Relaxed structures: C2/c BiO2(111) on P41212 TeO2(110)

1 cell of BiO2(111) on 1 of TeO2(110), with [1-10] along [1-10]; the film is strained by +3.0% and −1.8% in the plane and −0.3% along its normal. The learned potential PET-MAD placed the film on the substrate, for up to three pairs of terminations. DFT then relaxed up to 6 Å on each side of the interface, with the rest of the substrate held and the rest of the film rigid, and the same atoms of each slab alone.

The interface (24 Bi, 96 O and 24 Te atoms), relaxed in r2SCAN+rVV10:
144
Lattice="6.7541 0 0 0 7.6001 0 0 0 56" pbc="T T F"
O 4.801 0.999 7.494
Te 0.072 0.448 7.957
Te 3.284 1.982 7.962
O 2.216 0.449 8.226
O 0.128 1.951 9.07
O 6.411 6.646 9.095
O 3.731 2.397 9.773
O 2.911 5.323 9.836
O 5.436 4.394 10.581
O 1.33 3.455 10.923
Te 3.364 4.003 10.999
Te 6.614 5.776 11.092
Te 0.114 2.041 11.197
Te 3.362 7.571 11.287
O 1.271 0.549 11.366
O 5.359 7.1 11.648
O 3.705 1.386 12.512
O 2.868 6.176 12.496
O 6.356 5.154 13.131
O 0.426 2.323 13.272
O 4.713 3.311 14.138
O 2.041 4.289 14.138
Te 0 3.8 14.391
Te 3.531 1.9 14.545
Te 3.223 5.7 14.545
Te 0 0 14.699
O 4.713 0.489 14.952
O 2.041 7.111 14.952
O 0.407 1.411 15.881
O 6.347 6.189 15.881
O 3.784 2.389 16.586
O 2.97 5.211 16.586
O 1.336 3.311 17.515
O 5.418 4.289 17.515
Te 3.377 3.8 17.768
Te 0.154 1.9 17.922
Te 6.6 5.7 17.922
Te 3.377 0 18.076
O 1.336 0.489 18.329
O 5.418 7.111 18.329
O 3.784 1.411 19.258
O 2.97 6.189 19.258
O 0.407 2.389 19.963
O 6.347 5.211 19.963
O 4.713 3.311 20.892
O 2.041 4.289 20.892
Te 0 3.8 21.145
Te 3.531 1.9 21.299
Te 3.223 5.7 21.299
Te 0 0 21.453
O 4.713 0.489 21.706
O 2.041 7.111 21.706
O 0.453 1.433 22.59
O 6.279 6.241 22.692
O 3.818 2.386 23.345
O 3.026 5.173 23.331
O 1.383 3.217 24.432
O 5.528 4.199 24.436
Te 3.442 3.777 24.562
Te 0.132 1.826 24.69
Te 6.745 5.661 24.659
Te 3.412 0.266 25.096
O 1.412 0.435 25.051
O 5.557 6.904 25.417
O 3.749 1.867 25.934
O 6.744 2.226 26.668
O 0.454 5.052 26.671
O 3.133 6.916 26.784
Te 0.804 3.558 27.716
Te 4.439 5.806 27.706
O 3.106 4.867 28.618
O 6.003 3.859 28.792
O 4.716 6.984 29.164
O 0.957 6.159 29.659
O 0.014 1.368 30.114
O 1.453 3.446 30.7
Bi 2.614 5.247 30.728
Bi 6.228 7.045 30.74
O 4.034 3.114 30.767
Bi 6.076 3.234 30.828
Bi 2.643 1.488 30.862
O 5.616 5.18 31.536
O 4.613 0.332 31.796
O 1.117 7.299 32.132
O 6.28 2.595 32.814
O 2.691 1.918 32.945
O 1.688 4.744 33.293
Bi 4.617 0.874 33.903
Bi 1.201 2.883 34.115
O 5.878 6.564 34.109
Bi 1.211 6.678 34.114
O 3.296 6.764 34.067
Bi 4.573 4.827 34.187
O 0.679 1.017 34.904
O 6.442 3.871 35.204
O 2.89 3.148 35.39
O 1.341 6.039 36.105
O 4.543 5.337 36.291
O 3.559 0.589 36.59
Bi 6.422 4.359 37.321
O 0.949 2.428 37.431
Bi 3.04 2.518 37.402
O 5.131 2.614 37.373
Bi 3.036 6.32 37.398
Bi 6.405 0.685 37.48
O 2.523 4.449 38.209
O 1.532 7.302 38.509
O 4.734 6.58 38.695
O 3.185 1.871 39.41
O 6.388 1.168 39.596
O 5.403 4.021 39.895
Bi 1.512 0.19 40.625
Bi 4.881 2.152 40.703
O 2.793 5.86 40.736
Bi 4.884 5.949 40.707
O 0.221 6.046 40.678
Bi 1.496 4.116 40.785
O 4.367 0.281 41.513
O 3.376 3.134 41.814
O 6.578 2.412 42
O 5.03 5.302 42.715
O 1.478 4.6 42.901
O 0.493 7.452 43.2
Bi 3.345 3.634 43.931
Bi 6.74 1.779 44.007
O 2.072 1.871 44.006
Bi 6.72 5.59 43.984
O 4.656 1.714 44.053
Bi 3.372 7.546 44.056
O 6.286 3.734 44.875
O 1.701 5.957 45.211
O 5.252 6.519 45.172
O 0.083 1.377 46.088
O 3.348 0.339 46.155
O 2.4 3.45 46.42
Bi 5.747 3.128 47.247
Bi 1.938 5.444 47.188
Bi 5.22 7.155 47.277
Bi 2.143 1.562 47.441
O 6.684 5.112 47.519
O 3.897 5.48 47.766
O 1.396 7.286 48.064
O 4.005 1.639 48.317
O 0.616 2.497 48.484

The strained slab of C2/c BiO2(111) alone (24 Bi and 48 O atoms), relaxed in r2SCAN+rVV10:
72
Lattice="6.7541 0 0 0 7.6001 0 0 0 32" pbc="T T F"
O 0.574 6 6.547
O 3.939 6.923 6.697
O 6.559 1.203 7.019
O 4.053 2.972 7.294
O 1.255 3.39 7.56
Bi 5.792 6.925 7.581
Bi 2.763 1.306 7.755
Bi 2.164 5.367 7.803
Bi 6.01 3.046 7.863
O 5.523 5.035 8.588
O 4.58 0.509 8.915
O 1.062 7.049 8.972
O 6.22 2.534 9.843
O 2.67 1.929 9.887
O 1.655 4.725 10.207
Bi 4.534 0.927 11
O 3.258 6.758 11.008
Bi 1.2 2.863 11.061
Bi 4.576 4.836 11.114
O 5.845 6.588 11.083
Bi 1.173 6.673 11.05
O 0.677 1.003 11.852
O 6.44 3.856 12.152
O 2.888 3.134 12.338
O 1.34 6.025 13.053
O 4.542 5.322 13.239
O 3.557 0.575 13.538
O 5.129 2.6 14.321
Bi 6.42 4.344 14.268
Bi 3.035 6.306 14.346
Bi 6.404 0.67 14.428
O 0.948 2.414 14.379
Bi 3.039 2.503 14.35
O 2.522 4.435 15.157
O 1.53 7.288 15.457
O 4.733 6.566 15.643
O 3.184 1.856 16.358
O 6.386 1.154 16.544
O 5.402 4.006 16.843
Bi 1.51 0.176 17.573
O 0.22 6.032 17.626
Bi 4.879 2.138 17.651
Bi 1.494 4.102 17.733
O 2.792 5.846 17.684
Bi 4.883 5.935 17.655
O 4.366 0.267 18.461
O 3.375 3.12 18.762
O 6.577 2.397 18.948
O 5.028 5.288 19.663
O 1.476 4.586 19.849
O 0.492 7.438 20.148
Bi 3.344 3.62 20.879
Bi 6.718 5.576 20.932
O 4.654 1.7 21.001
Bi 6.738 1.764 20.955
O 2.071 1.856 20.954
Bi 3.371 7.532 21.004
O 6.285 3.72 21.823
O 5.25 6.505 22.12
O 1.7 5.943 22.159
O 0.081 1.362 23.036
O 3.346 0.325 23.103
O 2.399 3.436 23.368
Bi 1.936 5.43 24.136
Bi 5.746 3.114 24.195
Bi 5.218 7.14 24.225
Bi 2.142 1.548 24.389
O 6.682 5.098 24.467
O 3.895 5.465 24.714
O 1.394 7.272 25.012
O 4.004 1.624 25.265
O 0.614 2.483 25.432

The interface (24 Bi, 96 O and 24 Te atoms), relaxed in r2SCAN+rVV10:
144
Lattice="6.7541 0 0 0 7.6001 0 0 0 56" pbc="T T F"
O 5.139 2.938 7.26
Te 3.637 2.231 7.957
Te 6.246 7.58 8.065
O 4.346 0.399 8.263
O 6.204 6.059 9.132
O 0.322 1.213 9.183
O 3.799 2.478 9.865
O 2.92 5.314 9.969
O 1.272 3.252 10.738
O 5.357 4.215 10.991
Te 3.271 3.938 11.116
Te 6.542 5.653 11.213
Te 0.089 1.886 11.256
Te 3.306 7.555 11.386
O 5.351 7.076 11.615
O 1.258 0.441 11.687
O 3.745 1.356 12.605
O 2.918 6.146 12.604
O 0.411 2.395 13.271
O 6.377 5.246 13.313
O 4.713 3.311 14.227
O 2.041 4.289 14.227
Te 0 3.8 14.48
Te 3.531 1.9 14.634
Te 3.223 5.7 14.634
Te 0 0 14.789
O 4.713 0.489 15.042
O 2.041 7.111 15.042
O 0.407 1.411 15.97
O 6.347 6.189 15.97
O 3.784 2.389 16.676
O 2.97 5.211 16.676
O 1.336 3.311 17.604
O 5.418 4.289 17.604
Te 3.377 3.8 17.857
Te 0.154 1.9 18.012
Te 6.6 5.7 18.012
Te 3.377 0 18.166
O 1.336 0.489 18.419
O 5.418 7.111 18.419
O 3.784 1.411 19.347
O 2.97 6.189 19.347
O 0.407 2.389 20.053
O 6.347 5.211 20.053
O 4.713 3.311 20.981
O 2.041 4.289 20.981
Te 0 3.8 21.234
Te 3.531 1.9 21.389
Te 3.223 5.7 21.389
Te 0 0 21.543
O 4.713 0.489 21.796
O 2.041 7.111 21.796
O 0.373 1.491 22.633
O 6.345 6.262 22.837
O 3.892 2.406 23.399
O 3.073 5.216 23.421
O 1.415 3.322 24.202
O 5.5 4.293 24.492
Te 3.415 3.77 24.612
Te 0.23 1.935 24.71
Te 6.649 5.763 24.821
O 1.389 0.468 24.902
Te 3.455 0.18 24.979
O 5.461 7.08 25.414
O 3.79 1.643 26.022
O 2.852 6.489 26.322
O 0.733 2.396 26.653
O 6.494 5.108 26.996
O 2.428 4.373 27.776
Te 0.58 3.753 27.926
Te 3.581 5.913 28.064
O 2.491 7.152 29.001
O 4.05 4.813 29.836
O 0.873 5.038 30.069
O 1.961 2.267 30.353
O 4.58 0.374 30.913
O 0.401 0.118 31.012
Bi 2.515 0.31 31.002
Bi 5.947 2.002 31.143
Bi 2.525 4.176 31.102
Bi 6.141 5.84 31.371
O 2.77 6.064 32.055
O 4.067 3.18 32.164
O 0.721 3.939 32.41
O 2.296 1.029 33.042
O 5.911 1.574 33.227
O 0.147 6.371 33.584
Bi 4.022 2.611 34.239
Bi 0.685 0.654 34.38
O 5.333 4.347 34.374
Bi 0.661 4.419 34.438
O 2.747 4.534 34.42
Bi 4.019 6.291 34.479
O 1.196 2.509 35.195
O 2.187 7.256 35.496
O 5.739 0.378 35.682
O 0.534 5.088 36.397
O 4.085 5.79 36.583
O 5.07 2.938 36.882
Bi 2.207 6.768 37.612
O 3.498 0.912 37.665
Bi 5.589 1.009 37.694
O 0.926 1.098 37.723
Bi 5.593 4.807 37.689
Bi 2.224 2.842 37.771
O 6.106 6.677 38.5
O 0.343 3.824 38.801
O 3.895 4.546 38.987
O 5.444 1.656 39.701
O 2.241 2.358 39.888
O 3.226 7.106 40.186
Bi 0.363 3.336 40.917
Bi 3.748 1.375 40.994
O 1.654 5.081 40.97
Bi 3.745 5.177 40.999
O 5.835 5.266 41.027
Bi 0.379 7.01 41.076
O 4.261 3.246 41.805
O 5.253 0.392 42.105
O 2.051 1.115 42.291
O 3.599 5.824 43.006
O 0.397 6.527 43.192
O 1.382 3.674 43.491
Bi 5.284 7.493 44.222
Bi 1.889 1.748 44.299
O 6.556 1.656 44.298
O 3.973 1.812 44.344
Bi 5.257 3.58 44.347
Bi 1.909 5.536 44.275
O 2.343 7.392 45.166
O 3.377 4.607 45.463
O 0.174 5.169 45.503
O 1.792 2.15 46.38
O 5.281 3.187 46.447
O 6.229 0.077 46.712
Bi 2.882 0.398 47.539
Bi 6.691 5.682 47.48
Bi 3.409 3.972 47.569
Bi 6.486 1.964 47.732
O 1.945 6.014 47.811
O 4.732 5.647 48.058
O 0.479 3.841 48.355
O 4.623 1.888 48.609
O 1.259 1.029 48.775
